Relaxed structures: P42/mnm RuO2(110) on Pnma Co2Si(100)

5 cells of RuO2(110) on 4 of Co2Si(100), with [1-11] along [010]; the film is strained by +4.0% and +0.0% in the plane and −0.5% along its normal. The learned potential PET-MAD placed the film on the substrate, for up to three pairs of terminations. DFT then relaxed up to 6 Å on each side of the interface, with the rest of the substrate held and the rest of the film rigid, and the same atoms of each slab alone.

The interface (80 Co, 80 O, 40 Ru and 40 Si atoms), relaxed in r2SCAN+rVV10:
240
Lattice="7.3186 0 0 0 13.9648 0 0 0 38.4" pbc="T T F"
Co 0.914 0.477 7.445
Co 4.573 0.477 7.445
Co 0.914 7.46 7.445
Co 4.573 7.46 7.445
Si 0.916 2.716 7.572
Si 4.575 2.716 7.572
Si 0.916 9.698 7.572
Si 4.575 9.698 7.572
Si 2.743 6.288 8.032
Si 6.402 6.288 8.032
Si 2.743 13.27 8.032
Si 6.402 13.27 8.032
Co 2.746 3.939 8.181
Co 6.405 3.939 8.181
Co 2.746 10.921 8.181
Co 6.405 10.921 8.181
Co 2.744 1.61 8.682
Co 6.403 1.61 8.682
Co 2.744 8.593 8.682
Co 6.403 8.593 8.682
Co 0.914 5.402 9.028
Co 4.573 5.402 9.028
Co 0.914 12.384 9.028
Co 4.573 12.384 9.028
Si 0.915 0.704 9.787
Si 4.574 0.704 9.787
Co 0.914 3.042 9.795
Co 4.574 3.042 9.795
Si 0.915 7.686 9.787
Si 4.574 7.686 9.787
Co 0.914 10.024 9.795
Co 4.574 10.024 9.795
Si 2.745 4.23 10.394
Si 6.404 4.23 10.394
Co 2.743 6.541 10.432
Co 6.402 6.541 10.432
Si 2.745 11.212 10.394
Si 6.404 11.212 10.394
Co 2.743 13.523 10.432
Co 6.402 13.523 10.432
Co 2.745 1.945 11.103
Co 6.404 1.945 11.103
Co 2.745 8.927 11.103
Co 6.404 8.927 11.103
Co 0.915 5.035 11.464
Co 4.574 5.035 11.464
Co 0.915 12.017 11.464
Co 4.574 12.017 11.464
Co 0.914 0.446 12.083
Co 4.573 0.446 12.083
Co 0.914 7.429 12.083
Co 4.573 7.429 12.083
Si 0.916 2.755 12.232
Si 4.575 2.755 12.232
Si 0.916 9.737 12.232
Si 4.575 9.737 12.232
Si 2.744 6.244 12.714
Si 6.404 6.244 12.714
Si 2.744 13.226 12.714
Si 6.404 13.226 12.714
Co 2.744 3.944 12.841
Co 6.404 3.944 12.841
Co 2.744 10.926 12.841
Co 6.404 10.926 12.841
Co 2.74 1.523 13.484
Co 6.408 1.519 13.488
Co 2.767 8.511 13.496
Co 6.391 8.506 13.491
Co 4.577 5.47 13.846
Co 0.922 5.443 13.868
Co 0.907 12.427 13.859
Co 4.577 12.427 13.861
Co 0.912 3.044 14.478
Co 4.571 3.035 14.498
Si 0.929 7.722 14.532
Co 0.91 10.012 14.503
Co 4.579 10.022 14.496
Si 0.906 0.743 14.635
Si 4.575 0.739 14.599
Si 4.582 7.729 14.669
Si 2.725 4.224 15.127
Si 6.412 4.225 15.112
Si 2.739 11.179 15.123
Si 6.395 11.204 15.118
Co 2.746 6.544 15.226
Co 6.434 6.545 15.215
Co 2.737 13.515 15.173
Co 6.398 13.513 15.227
Co 2.676 1.943 15.911
Co 6.476 1.971 15.926
Co 6.397 8.957 15.937
Co 2.78 8.986 15.966
Co 4.579 5.037 16.189
Co 0.933 11.985 16.236
Co 0.878 5.047 16.309
Co 4.511 11.99 16.265
Co 0.967 7.517 16.713
Co 4.521 0.432 16.819
Co 0.91 0.458 16.909
Si 4.594 2.727 16.88
Co 4.612 7.375 16.906
Si 4.595 9.653 17.245
Si 0.89 9.704 17.301
Si 2.71 13.203 17.417
Si 0.912 2.678 17.461
Co 2.826 3.884 17.451
Si 2.649 6.132 17.496
Si 6.541 6.301 17.502
Co 6.398 10.965 17.492
Si 6.4 13.319 17.484
Co 6.354 3.958 17.6
Co 2.799 10.87 17.606
Co 2.714 1.407 18.35
Co 2.876 8.234 18.347
Co 6.258 1.453 18.358
Co 6.234 8.626 18.437
Co 4.566 5.498 18.494
Co 0.758 12.331 18.54
Co 4.818 12.307 18.614
Co 1.044 4.706 18.718
O 1.708 9.67 18.897
O 7.126 6.912 19.034
O 2.869 12.45 19.043
O 4.443 1.401 19.217
O 5.603 4.15 19.28
O 1.907 0.817 20.103
O 6.886 1.886 20.146
O 2.575 7.502 20.129
O 4.753 6.314 20.245
Ru 1.501 2.754 20.302
Ru 4.422 8.309 20.307
O 6.272 9.092 20.267
Ru 5.884 11.032 20.338
O 0.443 11.884 20.301
O 5.463 13.011 20.291
Ru 7.316 13.903 20.256
Ru 2.913 5.486 20.351
Ru 0.766 8.285 20.395
O 4.049 10.233 20.404
Ru 3.684 13.891 20.441
Ru 5.026 2.755 20.517
O 3.298 3.556 20.506
O 1.06 4.697 20.507
Ru 6.552 5.506 20.476
Ru 2.284 11.009 20.488
O 4.383 1.272 21.647
O 0.022 6.933 21.592
O 1.504 9.631 21.595
O 2.926 12.482 21.609
O 5.863 4.115 21.665
O 0.018 13.867 22.24
O 1.462 2.661 22.268
O 2.933 5.51 22.307
O 4.389 8.274 22.276
O 5.871 11.072 22.284
O 2.53 0.462 23.52
Ru 0.736 1.29 23.48
Ru 4.398 1.282 23.545
O 6.267 2.119 23.522
O 4.004 3.258 23.531
Ru 2.203 4.085 23.505
Ru 5.873 4.093 23.549
O 0.414 4.92 23.52
O 5.473 6.066 23.521
Ru 0.02 6.894 23.519
Ru 3.676 6.883 23.501
O 1.878 7.708 23.523
O 6.93 8.854 23.509
Ru 1.474 9.671 23.528
Ru 5.129 9.675 23.497
O 3.336 10.501 23.518
O 1.07 11.637 23.505
Ru 2.932 12.464 23.526
Ru 6.601 12.471 23.484
O 4.799 13.288 23.523
O 1.474 2.691 24.724
O 2.937 5.484 24.724
O 4.401 8.277 24.724
O 5.865 11.07 24.724
O 0.01 13.863 24.724
O 4.398 1.298 25.44
O 5.862 4.091 25.44
O 0.007 6.884 25.44
O 1.471 9.677 25.44
O 2.934 12.47 25.44
Ru 5.128 2.694 26.646
Ru 6.591 5.487 26.646
Ru 0.737 8.28 26.646
Ru 2.2 11.073 26.646
Ru 3.664 13.866 26.646
O 1.856 0.74 26.657
O 6.938 1.856 26.653
Ru 1.469 2.695 26.67
O 3.32 3.533 26.657
O 1.083 4.649 26.653
Ru 2.933 5.488 26.67
O 4.783 6.326 26.657
O 2.547 7.442 26.653
Ru 4.397 8.281 26.67
O 6.247 9.119 26.657
O 4.011 10.235 26.653
Ru 5.861 11.073 26.67
O 0.392 11.912 26.657
O 5.474 13.028 26.653
Ru 0.006 13.867 26.67
O 4.396 1.297 27.849
O 5.86 4.09 27.849
O 0.005 6.883 27.849
O 1.469 9.676 27.849
O 2.932 12.469 27.849
O 1.468 2.691 28.605
O 2.931 5.484 28.605
O 4.395 8.277 28.605
O 5.859 11.07 28.605
O 0.004 13.863 28.605
Ru 4.392 1.295 29.711
Ru 5.856 4.088 29.711
Ru 0.001 6.881 29.711
Ru 1.464 9.674 29.711
Ru 2.928 12.466 29.711
O 2.564 0.445 29.863
Ru 0.732 1.295 29.887
O 6.22 2.145 29.861
O 4.028 3.238 29.863
Ru 2.196 4.088 29.887
O 0.365 4.938 29.861
O 5.492 6.031 29.863
Ru 3.66 6.881 29.887
O 1.829 7.731 29.861
O 6.955 8.823 29.863
Ru 5.123 9.674 29.887
O 3.293 10.524 29.861
O 1.101 11.616 29.863
Ru 6.587 12.467 29.887
O 4.756 13.317 29.861
O 1.462 2.691 30.949
O 2.926 5.484 30.949
O 4.389 8.277 30.949
O 5.853 11.07 30.949
O 7.317 13.863 30.949

The strained slab of P42/mnm RuO2(110) alone (80 O and 40 Ru atoms), relaxed in r2SCAN+rVV10:
120
Lattice="7.3186 0 0 0 13.9648 0 0 0 25.6" pbc="T T F"
O 4.405 1.303 6.949
O 5.869 4.096 6.949
O 0.014 6.889 6.949
O 1.478 9.682 6.949
O 2.941 12.475 6.949
Ru 5.138 2.699 8.005
Ru 6.601 5.492 8.005
Ru 0.747 8.285 8.005
Ru 2.21 11.078 8.005
Ru 3.674 13.871 8.005
O 1.846 0.752 8.053
O 6.964 1.85 8.051
O 3.31 3.545 8.053
O 1.109 4.643 8.051
O 4.773 6.338 8.053
O 2.573 7.436 8.051
O 6.237 9.131 8.053
O 4.037 10.229 8.051
O 0.382 11.924 8.053
O 5.501 13.022 8.051
Ru 1.478 2.698 8.195
Ru 2.941 5.491 8.195
Ru 4.405 8.284 8.195
Ru 5.869 11.077 8.195
Ru 0.014 13.87 8.195
O 4.406 1.303 9.301
O 5.869 4.096 9.301
O 0.015 6.889 9.301
O 1.478 9.682 9.301
O 2.942 12.475 9.301
O 1.48 2.698 10.046
O 2.943 5.491 10.046
O 4.407 8.284 10.046
O 5.871 11.077 10.046
O 0.016 13.87 10.046
O 2.553 0.47 11.22
Ru 0.748 1.302 11.242
Ru 4.407 1.303 11.213
O 6.261 2.136 11.223
O 4.016 3.263 11.22
Ru 2.211 4.095 11.242
Ru 5.871 4.096 11.213
O 0.406 4.929 11.223
O 5.48 6.056 11.22
Ru 0.016 6.889 11.213
Ru 3.675 6.888 11.242
O 1.87 7.721 11.223
O 6.944 8.849 11.22
Ru 1.479 9.682 11.213
Ru 5.139 9.681 11.242
O 3.333 10.514 11.223
O 1.089 11.642 11.22
Ru 2.943 12.475 11.213
Ru 6.603 12.474 11.242
O 4.797 13.307 11.223
O 1.481 2.698 12.442
O 2.945 5.491 12.442
O 4.409 8.284 12.442
O 5.872 11.077 12.442
O 0.017 13.87 12.442
O 4.406 1.305 13.158
O 5.869 4.098 13.158
O 0.015 6.891 13.158
O 1.478 9.684 13.158
O 2.942 12.477 13.158
O 1.863 0.747 14.374
O 6.946 1.863 14.37
Ru 1.477 2.702 14.388
Ru 5.135 2.701 14.364
O 3.327 3.54 14.374
O 1.091 4.655 14.37
Ru 2.941 5.494 14.388
Ru 6.599 5.494 14.364
O 4.791 6.333 14.374
O 2.554 7.449 14.37
Ru 0.744 8.287 14.364
Ru 4.404 8.287 14.388
O 6.255 9.126 14.374
O 4.018 10.241 14.37
Ru 2.208 11.08 14.364
Ru 5.868 11.08 14.388
O 0.4 11.919 14.374
O 5.482 13.034 14.37
Ru 0.013 13.873 14.388
Ru 3.672 13.873 14.364
O 4.404 1.304 15.567
O 5.867 4.097 15.567
O 0.013 6.89 15.567
O 1.476 9.683 15.567
O 2.94 12.476 15.567
O 1.475 2.698 16.322
O 2.939 5.491 16.322
O 4.403 8.284 16.322
O 5.866 11.076 16.322
O 0.011 13.869 16.322
Ru 4.399 1.301 17.428
Ru 5.863 4.094 17.428
Ru 0.008 6.887 17.428
Ru 1.472 9.68 17.428
Ru 2.936 12.473 17.428
O 2.572 0.451 17.58
Ru 0.74 1.302 17.605
O 6.228 2.152 17.578
O 4.035 3.244 17.58
Ru 2.203 4.095 17.605
O 0.373 4.945 17.578
O 5.499 6.037 17.58
Ru 3.667 6.888 17.605
O 1.836 7.738 17.578
O 6.963 8.83 17.58
Ru 5.131 9.681 17.605
O 3.3 10.531 17.578
O 1.108 11.623 17.58
Ru 6.595 12.474 17.605
O 4.764 13.324 17.578
O 1.47 2.698 18.666
O 2.933 5.491 18.666
O 4.397 8.284 18.666
O 5.861 11.077 18.666
O 0.006 13.87 18.666

The interface (80 Co, 80 O, 40 Ru and 40 Si atoms), relaxed in r2SCAN+rVV10:
240
Lattice="7.3186 0 0 0 13.9648 0 0 0 38.4" pbc="T T F"
Co 0.917 5.004 7.286
Co 4.577 5.004 7.286
Co 0.917 11.986 7.286
Co 4.577 11.986 7.286
Co 0.916 0.459 7.858
Co 4.575 0.459 7.858
Si 0.915 2.738 7.864
Si 4.575 2.738 7.864
Co 0.916 7.441 7.858
Co 4.575 7.441 7.858
Si 0.915 9.72 7.864
Si 4.575 9.72 7.864
Si 2.746 6.22 8.199
Si 6.405 6.22 8.199
Si 2.746 13.203 8.199
Si 6.405 13.203 8.199
Co 2.745 3.953 8.551
Co 6.404 3.953 8.551
Co 2.745 10.935 8.551
Co 6.404 10.935 8.551
Co 2.745 1.607 9.033
Co 6.405 1.607 9.033
Co 2.745 8.589 9.033
Co 6.405 8.589 9.033
Co 0.915 5.461 9.497
Co 4.575 5.461 9.497
Co 0.915 12.443 9.497
Co 4.575 12.443 9.497
Si 0.916 0.756 10.209
Si 4.575 0.756 10.209
Co 0.914 3.062 10.151
Co 4.574 3.062 10.151
Si 0.916 7.739 10.209
Si 4.575 7.739 10.209
Co 0.914 10.045 10.151
Co 4.574 10.045 10.151
Si 2.745 4.227 10.788
Si 6.404 4.227 10.788
Co 2.744 6.537 10.818
Co 6.404 6.537 10.818
Si 2.745 11.209 10.788
Si 6.404 11.209 10.788
Co 2.744 13.52 10.818
Co 6.404 13.52 10.818
Co 2.744 1.944 11.476
Co 6.403 1.944 11.476
Co 2.744 8.927 11.476
Co 6.403 8.927 11.476
Co 0.915 5.034 11.871
Co 4.574 5.034 11.871
Co 0.915 12.017 11.871
Co 4.574 12.017 11.871
Co 0.915 0.453 12.483
Co 4.574 0.453 12.483
Co 0.915 7.435 12.483
Co 4.574 7.435 12.483
Si 0.915 2.753 12.61
Si 4.574 2.753 12.61
Si 0.915 9.735 12.61
Si 4.574 9.735 12.61
Si 2.744 6.244 13.103
Si 6.404 6.244 13.103
Si 2.744 13.226 13.103
Si 6.404 13.226 13.103
Co 2.74 3.944 13.238
Co 6.409 3.945 13.231
Co 2.744 10.928 13.244
Co 6.405 10.929 13.255
Co 2.742 1.527 13.856
Co 6.398 1.526 13.864
Co 2.748 8.514 13.86
Co 6.412 8.508 13.869
Co 4.585 5.443 14.266
Co 0.915 5.455 14.26
Co 0.913 12.435 14.262
Co 4.567 12.434 14.269
Co 0.908 3.042 14.883
Co 4.574 3.041 14.859
Co 0.918 10.025 14.896
Co 4.577 10.036 14.883
Si 0.911 0.741 14.977
Si 4.558 0.751 14.996
Si 0.923 7.73 15.004
Si 4.589 7.735 14.97
Si 2.764 4.233 15.5
Si 6.407 4.216 15.505
Si 2.741 11.203 15.523
Co 2.768 6.537 15.57
Co 6.415 6.528 15.61
Si 6.406 11.206 15.552
Co 2.737 13.516 15.616
Co 6.386 13.516 15.576
Co 2.774 1.968 16.27
Co 6.332 1.987 16.281
Co 2.779 8.937 16.265
Co 6.397 8.967 16.297
Co 4.649 4.973 16.712
Co 0.896 5.053 16.659
Co 4.552 12.022 16.697
Co 0.923 12.068 16.656
Co 0.887 0.476 17.185
Co 4.531 0.454 17.236
Si 0.841 2.822 17.24
Co 0.966 7.376 17.218
Co 4.63 7.445 17.163
Si 0.941 9.642 17.433
Si 4.548 9.756 17.548
Si 4.616 2.706 17.714
Si 2.812 6.115 17.76
Si 6.347 13.202 17.809
Co 2.706 3.849 17.898
Si 6.438 6.091 17.879
Co 6.531 10.881 17.931
Si 2.753 13.155 17.906
Co 2.655 10.902 18.029
Co 6.484 3.877 18.411
Co 6.345 1.362 18.643
Co 6.52 8.257 18.629
Co 2.655 1.384 18.663
Co 2.566 8.583 18.685
O 5.317 9.745 19.146
O 3.386 6.853 19.191
O 6.626 12.386 19.255
O 0.826 1.282 19.396
O 2.243 4.16 19.556
O 5.608 0.781 20.329
O 7.017 3.595 20.262
O 3.31 1.857 20.401
Ru 5.153 2.789 20.399
Ru 6.581 5.535 20.444
O 6.233 7.554 20.396
O 1.109 6.347 20.535
Ru 0.783 8.319 20.517
O 2.617 9.125 20.471
Ru 2.222 11.123 20.453
O 4.12 11.912 20.507
Ru 3.72 13.847 20.465
Ru 1.508 2.738 20.62
O 4.71 4.738 20.558
Ru 4.418 8.318 20.609
O 0.385 10.299 20.554
O 1.851 13.016 20.585
Ru 2.9 5.535 20.696
Ru 5.886 11.091 20.668
Ru 0.121 13.836 20.654
O 0.764 1.316 21.798
O 3.683 6.975 21.796
O 5.152 9.679 21.782
O 6.602 12.492 21.809
O 2.207 4.104 21.852
O 5.151 2.724 22.409
O 6.605 5.533 22.443
O 3.728 13.869 22.427
O 0.746 8.313 22.474
O 2.263 11.07 22.464
Ru 4.437 1.323 23.641
Ru 5.884 4.116 23.647
O 6.223 0.492 23.691
Ru 0.766 1.311 23.709
O 2.634 2.144 23.692
O 0.364 3.282 23.691
Ru 2.228 4.113 23.729
O 4.091 4.946 23.695
O 1.833 6.087 23.701
Ru 0.031 6.898 23.668
Ru 3.703 6.916 23.712
O 5.558 7.729 23.702
O 3.299 8.874 23.707
Ru 1.508 9.699 23.673
Ru 5.161 9.692 23.708
O 7.025 10.523 23.697
O 4.764 11.657 23.696
Ru 2.971 12.485 23.66
Ru 6.622 12.484 23.715
O 1.169 13.31 23.689
O 5.16 2.716 24.9
O 6.623 5.509 24.9
O 0.768 8.302 24.9
O 2.232 11.095 24.9
O 3.696 13.888 24.9
O 0.765 1.323 25.616
O 2.229 4.116 25.616
O 3.693 6.909 25.616
O 5.157 9.702 25.616
O 6.62 12.495 25.616
O 5.542 0.765 26.832
O 3.305 1.881 26.828
Ru 1.495 2.719 26.822
Ru 5.155 2.72 26.846
O 7.006 3.558 26.832
O 4.769 4.674 26.828
Ru 2.959 5.512 26.822
Ru 6.619 5.513 26.846
O 1.151 6.351 26.832
O 6.233 7.467 26.828
Ru 0.764 8.305 26.846
Ru 4.423 8.305 26.822
O 2.615 9.144 26.832
O 0.378 10.26 26.828
Ru 2.228 11.098 26.846
Ru 5.886 11.098 26.822
O 4.078 11.937 26.832
O 1.842 13.052 26.828
Ru 0.032 13.891 26.822
Ru 3.692 13.891 26.846
O 0.763 1.322 28.025
O 2.227 4.115 28.025
O 3.691 6.908 28.025
O 5.155 9.701 28.025
O 6.618 12.494 28.025
O 5.154 2.716 28.78
O 6.617 5.509 28.78
O 0.762 8.302 28.78
O 2.226 11.095 28.78
O 3.69 13.887 28.78
Ru 0.759 1.32 29.887
Ru 2.223 4.112 29.887
Ru 3.687 6.905 29.887
Ru 5.151 9.698 29.887
Ru 6.614 12.491 29.887
O 6.25 0.469 30.038
O 2.587 2.17 30.036
O 0.395 3.262 30.038
O 4.051 4.963 30.036
O 1.859 6.055 30.038
O 5.515 7.756 30.036
O 3.323 8.848 30.038
O 6.979 10.549 30.036
O 4.787 11.641 30.038
O 1.124 13.342 30.036
Ru 4.418 1.32 30.063
Ru 5.882 4.113 30.063
Ru 0.027 6.906 30.063
Ru 1.491 9.699 30.063
Ru 2.954 12.492 30.063
O 5.148 2.716 31.125
O 6.612 5.509 31.125
O 0.757 8.302 31.125
O 2.221 11.095 31.125
O 3.684 13.888 31.125

The interface (80 Co, 80 O, 40 Ru and 40 Si atoms), relaxed in r2SCAN+rVV10:
240
Lattice="7.3186 0 0 0 13.9648 0 0 0 38.4" pbc="T T F"
Co 2.751 1.783 7.242
Co 6.41 1.783 7.242
Co 2.751 8.765 7.242
Co 6.41 8.765 7.242
Co 0.921 5.115 7.564
Co 4.58 5.115 7.564
Co 0.921 12.098 7.564
Co 4.58 12.098 7.564
Si 0.919 2.857 8.097
Si 4.578 2.857 8.097
Si 0.919 9.839 8.097
Si 4.578 9.839 8.097
Co 0.916 0.519 8.316
Co 4.576 0.519 8.316
Co 0.916 7.501 8.316
Co 4.576 7.501 8.316
Si 2.747 6.232 8.436
Si 6.406 6.232 8.436
Si 2.747 13.214 8.436
Si 6.406 13.214 8.436
Co 2.748 3.977 8.855
Co 6.407 3.977 8.855
Co 2.748 10.959 8.855
Co 6.407 10.959 8.855
Co 2.746 1.551 9.523
Co 6.405 1.551 9.523
Co 2.746 8.533 9.523
Co 6.405 8.533 9.523
Co 0.912 5.492 9.847
Co 4.571 5.492 9.847
Co 0.912 12.474 9.847
Co 4.571 12.474 9.847
Co 0.914 3.064 10.459
Co 4.573 3.064 10.459
Co 0.914 10.046 10.459
Co 4.573 10.046 10.459
Si 0.916 0.76 10.66
Si 4.575 0.76 10.66
Si 0.916 7.742 10.66
Si 4.575 7.742 10.66
Si 2.745 4.223 11.119
Si 6.404 4.223 11.119
Si 2.745 11.206 11.119
Si 6.404 11.206 11.119
Co 2.743 6.527 11.224
Co 6.402 6.527 11.224
Co 2.743 13.51 11.224
Co 6.402 13.51 11.224
Co 2.744 1.975 11.883
Co 6.403 1.975 11.883
Co 2.744 8.957 11.883
Co 6.403 8.957 11.883
Co 0.913 5.023 12.239
Co 4.572 5.023 12.239
Co 0.913 12.005 12.239
Co 4.572 12.005 12.239
Co 0.915 0.453 12.881
Co 4.574 0.453 12.881
Co 0.915 7.435 12.881
Co 4.574 7.435 12.881
Si 0.915 2.753 13.008
Si 4.574 2.753 13.008
Si 0.915 9.735 13.008
Si 4.574 9.735 13.008
Si 2.737 6.242 13.495
Si 6.401 6.236 13.489
Si 2.751 13.225 13.478
Si 6.405 13.231 13.485
Co 2.746 3.95 13.65
Co 6.4 3.943 13.647
Co 2.753 10.926 13.627
Co 6.402 10.928 13.622
Co 2.722 1.537 14.255
Co 6.44 1.533 14.274
Co 2.721 8.52 14.268
Co 6.418 8.499 14.259
Co 0.918 12.447 14.61
Co 4.594 12.41 14.641
Co 4.568 5.431 14.654
Co 0.889 5.455 14.659
Co 0.915 10.05 15.246
Si 4.59 0.724 15.252
Co 4.576 3.035 15.298
Co 0.914 3.063 15.285
Si 4.572 7.679 15.254
Co 4.601 10.004 15.302
Si 0.896 7.741 15.445
Si 0.917 0.78 15.496
Si 2.772 11.206 15.902
Si 6.417 11.186 15.913
Co 2.738 13.521 15.919
Si 2.734 4.22 15.958
Si 6.404 4.189 15.964
Co 2.694 6.546 15.969
Co 6.397 6.502 16.047
Co 6.433 13.493 15.983
Co 6.42 1.926 16.729
Co 2.74 1.973 16.659
Co 6.45 8.944 16.679
Co 2.733 9.011 16.685
Co 0.931 12.061 16.98
Co 4.55 4.948 17.103
Co 0.901 5.045 17.106
Co 4.629 11.972 17.123
Co 4.597 0.414 17.38
Co 4.448 7.514 17.417
Si 0.955 9.846 17.651
Co 0.876 0.385 17.779
Si 4.567 2.63 17.846
Si 0.954 2.738 17.773
Co 1.028 7.464 17.75
Si 4.628 9.729 17.775
Si 2.853 13.056 18.047
Si 2.784 6.081 18.155
Si 6.259 6.667 18.242
Si 6.361 13.165 18.247
Co 6.472 3.754 18.514
Co 6.437 10.9 18.529
Co 2.696 3.866 18.602
Co 2.882 10.852 18.559
O 5.841 5.367 19.256
O 7.087 7.737 19.286
O 0.983 10.608 19.302
O 3.876 2.494 19.414
O 2.221 13.736 19.408
O 5.864 10.209 20.293
O 3.503 11.342 20.323
O 6.455 2.991 20.383
O 2.868 4.598 20.423
Ru 1.007 3.791 20.506
Ru 2.509 6.639 20.541
Ru 3.965 9.314 20.463
Ru 5.418 12.221 20.487
O 4.956 0.228 20.571
Ru 6.862 0.998 20.566
O 1.385 1.837 20.598
O 4.457 7.405 20.614
O 2.122 8.53 20.633
Ru 3.167 1.053 20.693
Ru 4.697 3.839 20.699
O 0.704 5.763 20.661
Ru 0.361 9.287 20.696
Ru 1.659 12.197 20.698
O 7.258 13.027 20.723
Ru 6.254 6.572 20.831
O 3.969 2.442 21.845
O 1.033 10.738 21.836
O 2.484 13.557 21.841
O 5.443 5.168 21.891
O 6.925 8.002 21.923
O 6.876 1.02 22.502
O 1.063 3.789 22.493
O 2.586 6.544 22.527
O 4.029 9.393 22.458
O 5.418 12.176 22.47
O 4.391 0.422 23.732
O 2.135 1.558 23.743
Ru 0.345 2.388 23.711
Ru 1.823 5.172 23.717
Ru 3.287 7.973 23.708
Ru 4.736 10.766 23.687
O 2.934 11.587 23.73
O 0.668 12.726 23.744
Ru 6.188 13.557 23.706
Ru 4.007 2.392 23.762
O 5.869 3.217 23.755
O 3.611 4.351 23.767
Ru 5.478 5.18 23.786
O 0.024 6.006 23.768
O 5.08 7.149 23.769
Ru 6.939 7.974 23.8
O 1.483 8.797 23.752
O 6.527 9.943 23.76
Ru 1.07 10.758 23.759
Ru 2.533 13.551 23.756
O 6.93 0.99 24.954
O 1.075 3.783 24.954
O 2.539 6.576 24.954
O 4.003 9.369 24.954
O 5.466 12.162 24.954
O 4 2.39 25.669
O 5.463 5.183 25.669
O 6.927 7.976 25.669
O 1.072 10.768 25.669
O 2.536 13.561 25.669
O 5.076 0.154 26.882
Ru 3.266 0.993 26.875
Ru 6.926 0.993 26.899
O 1.458 1.832 26.886
O 6.54 2.947 26.882
Ru 1.071 3.786 26.899
Ru 4.729 3.786 26.875
O 2.921 4.625 26.886
O 0.685 5.74 26.882
Ru 2.535 6.579 26.899
Ru 6.193 6.579 26.875
O 4.385 7.418 26.886
O 2.149 8.533 26.882
Ru 0.338 9.372 26.875
Ru 3.999 9.372 26.899
O 5.849 10.211 26.886
O 3.612 11.326 26.882
Ru 1.802 12.165 26.875
Ru 5.462 12.165 26.899
O 7.313 13.004 26.886
O 3.998 2.388 28.079
O 5.462 5.181 28.079
O 6.925 7.974 28.079
O 1.07 10.767 28.079
O 2.534 13.56 28.079
O 6.924 0.989 28.834
O 1.069 3.782 28.834
O 2.533 6.575 28.834
O 3.997 9.368 28.834
O 5.46 12.161 28.834
Ru 3.994 2.386 29.94
Ru 5.457 5.179 29.94
Ru 6.921 7.972 29.94
Ru 1.066 10.765 29.94
Ru 2.53 13.558 29.94
O 4.358 0.444 30.09
O 2.166 1.536 30.092
Ru 0.334 2.387 30.117
O 5.822 3.236 30.09
O 3.63 4.329 30.092
Ru 1.798 5.18 30.117
O 7.285 6.029 30.09
O 5.093 7.122 30.092
Ru 3.261 7.973 30.117
O 1.431 8.822 30.09
O 6.557 9.915 30.092
Ru 4.725 10.765 30.117
O 2.894 11.615 30.09
O 0.702 12.708 30.092
Ru 6.189 13.559 30.117
O 6.919 0.99 31.178
O 1.064 3.783 31.178
O 2.528 6.576 31.178
O 3.991 9.369 31.178
O 5.455 12.162 31.178
